Relaxed structures: Hf3ScGe4Sb4

The Sc and Hf atoms of Hf3ScGe4Sb4 were arranged in different patterns on the sites that they share. All patterns used one cell of 24 atoms with 8 of these sites, and the atoms and the lattice relaxed.

Hf3ScGe4Sb4 (Fmm2), relaxed in r2SCAN (VASP):
{"group": "Fmm2", "cell": {"a": 7.596, "b": 7.599, "c": 17.314}, "sites": [["Ge", "8c", 0, 0.2488, 0.2509], ["Ge", "8d", 0.2492, 0, 0.2509], ["Hf", "4a", 0, 0, 0.1263], ["Hf", "8b", 0.25, 0.25, 0.3744], ["Sb", "4a", 0, 0, 0.4432], ["Sb", "4a", 0, 0, 0.9433], ["Sb", "8b", 0.25, 0.25, 0.054], ["Sc", "4a", 0, 0, 0.6268]]}

Hf3ScGe4Sb4 (Fmm2), relaxed in PBEsol (VASP):
{"group": "Fmm2", "cell": {"a": 7.542, "b": 7.542, "c": 17.137}, "sites": [["Ge", "8c", 0, 0.2493, 0.2507], ["Ge", "8d", 0.2495, 0, 0.2506], ["Hf", "4a", 0, 0, 0.126], ["Hf", "8b", 0.25, 0.25, 0.3745], ["Sb", "4a", 0, 0, 0.4436], ["Sb", "4a", 0, 0, 0.9436], ["Sb", "8b", 0.25, 0.25, 0.0544], ["Sc", "4a", 0, 0, 0.6264]]}

Hf3ScGe4Sb4 (P-1), relaxed in PBEsol (VASP):
{"group": "P-1", "cell": {"a": 7.544, "b": 7.546, "c": 9.358, "alpha": 90.0, "beta": 66.24, "gamma": 90.0}, "sites": [["Ge", "2i", 0.1244, 0.6254, 0.5], ["Ge", "2i", 0.1248, 0.1247, 0.5005], ["Ge", "2i", 0.3742, 0.374, 0.5002], ["Ge", "2i", 0.3751, 0.8757, 0.4997], ["Hf", "2i", 0.001, 0.376, 0.7486], ["Hf", "2i", 0.0012, 0.874, 0.7482], ["Hf", "2i", 0.4994, 0.1261, 0.2515], ["Sb", "2i", 0.1785, 0.1243, 0.8924], ["Sb", "2i", 0.18, 0.6257, 0.8894], ["Sb", "2i", 0.3172, 0.3744, 0.1147], ["Sb", "2i", 0.3186, 0.8755, 0.1121], ["Sc", "2i", 0.4998, 0.3763, 0.7497]]}

Hf3ScGe4Sb4 (Pmm2), relaxed in r2SCAN (VASP):
{"group": "Pmm2", "cell": {"a": 3.797, "b": 7.605, "c": 8.66}, "sites": [["Ge", "1a", 0, 0, 0.9971], ["Ge", "1b", 0, 0.5, 0.9965], ["Ge", "2h", 0.5, 0.2517, 0.9972], ["Hf", "1d", 0.5, 0.5, 0.2457], ["Hf", "2g", 0, 0.2478, 0.7501], ["Sb", "1c", 0.5, 0, 0.6155], ["Sb", "1d", 0.5, 0.5, 0.6091], ["Sb", "2g", 0, 0.2524, 0.3898], ["Sc", "1c", 0.5, 0, 0.2472]]}

Hf3ScGe4Sb4 (Pmm2), relaxed in PBEsol (VASP):
{"group": "Pmm2", "cell": {"a": 3.77, "b": 7.548, "c": 8.571}, "sites": [["Ge", "1a", 0, 0, 0.9977], ["Ge", "1b", 0, 0.5, 0.9968], ["Ge", "2h", 0.5, 0.2513, 0.9978], ["Hf", "1d", 0.5, 0.5, 0.2464], ["Hf", "2g", 0, 0.2481, 0.7498], ["Sb", "1c", 0.5, 0, 0.6141], ["Sb", "1d", 0.5, 0.5, 0.6089], ["Sb", "2g", 0, 0.2513, 0.3893], ["Sc", "1c", 0.5, 0, 0.2476]]}

Hf3ScGe4Sb4 (Amm2), relaxed in r2SCAN (VASP):
{"group": "Amm2", "cell": {"a": 3.796, "b": 7.604, "c": 17.321}, "sites": [["Ge", "2b", 0.5, 0, 0.4987], ["Ge", "2b", 0.5, 0, 0.9981], ["Ge", "4d", 0, 0.2489, 0.4986], ["Hf", "2a", 0, 0, 0.6228], ["Hf", "4e", 0.5, 0.2496, 0.875], ["Sb", "2a", 0, 0, 0.3084], ["Sb", "2a", 0, 0, 0.8038], ["Sb", "4e", 0.5, 0.2482, 0.695], ["Sc", "2a", 0, 0, 0.1235]]}

Hf3ScGe4Sb4 (Amm2), relaxed in PBEsol (VASP):
{"group": "Amm2", "cell": {"a": 3.767, "b": 7.549, "c": 17.147}, "sites": [["Ge", "2b", 0.5, 0, 0.4988], ["Ge", "2b", 0.5, 0, 0.9985], ["Ge", "4d", 0, 0.2493, 0.4989], ["Hf", "2a", 0, 0, 0.6231], ["Hf", "4e", 0.5, 0.2493, 0.8749], ["Sb", "2a", 0, 0, 0.3078], ["Sb", "2a", 0, 0, 0.8036], ["Sb", "4e", 0.5, 0.2492, 0.6947], ["Sc", "2a", 0, 0, 0.1238]]}
